Relaxed structures from a DFT study of perovskite LaScO3; (001) film at -2% biaxial strain

They can include metastable forms, forms that only their symmetry keeps from distorting, and reference structures, such as a clean host or a free molecule. Many lattices were held, and may come from another functional. Learned potentials proposed many of the starting structures, and made any amorphous part.

A crystal, started in the perovskite structure (LaScO3), relaxed in PBEsol while clamped as a (001) film:
{"group": "P2_1/m", "cell": {"a": 5.636, "b": 7.893, "c": 5.745, "beta": 92.18}, "sites": [["La", "2e", 0.0128, 0.25, 0.5442], ["La", "2e", 0.4924, 0.25, 0.0471], ["O", "2e", 0.1015, 0.75, 0.0366], ["O", "2e", 0.3992, 0.75, 0.5302], ["O", "4f", 0.2038, 0.0554, 0.2963], ["O", "4f", 0.295, 0.05, 0.7956], ["Sc", "2a", 0, 0, 0], ["Sc", "2d", 0.5, 0, 0.5]]}

A crystal, started in the perovskite structure (LaScO3), relaxed in r2SCAN+rVV10 while clamped as a (001) film:
{"group": "P2_1/m", "cell": {"a": 5.663, "b": 7.921, "c": 5.755, "beta": 92.15}, "sites": [["La", "2e", 0.0114, 0.25, 0.5414], ["La", "2e", 0.4931, 0.25, 0.0445], ["O", "2e", 0.0989, 0.75, 0.0341], ["O", "2e", 0.4018, 0.75, 0.5276], ["O", "4f", 0.2045, 0.0539, 0.2956], ["O", "4f", 0.2943, 0.0485, 0.7948], ["Sc", "2a", 0, 0, 0], ["Sc", "2d", 0.5, 0, 0.5]]}

A crystal, started in the perovskite structure (LaScO3), relaxed in LDA while clamped as a (001) film:
{"group": "P2_1/m", "cell": {"a": 5.595, "b": 7.826, "c": 5.69, "beta": 92.19}, "sites": [["La", "2e", 0.0123, 0.25, 0.5435], ["La", "2e", 0.4925, 0.25, 0.0468], ["O", "2e", 0.1004, 0.75, 0.0358], ["O", "2e", 0.4005, 0.75, 0.5282], ["O", "4f", 0.2047, 0.0553, 0.2955], ["O", "4f", 0.2941, 0.0489, 0.7948], ["Sc", "2a", 0, 0, 0], ["Sc", "2d", 0.5, 0, 0.5]]}

A crystal, started in the perovskite structure (LaScO3), loosely relaxed in PBEsol while clamped as a (001) film:
{"group": "Pnma", "cell": {"a": 5.581, "b": 8.187, "c": 5.581}, "sites": [["La", "4c", 0.0398, 0.25, 0.0116], ["O", "4c", 0.0268, 0.75, 0.4044], ["O", "8d", 0.2031, 0.5532, 0.7961], ["Sc", "4b", 0, 0, 0.5]]}
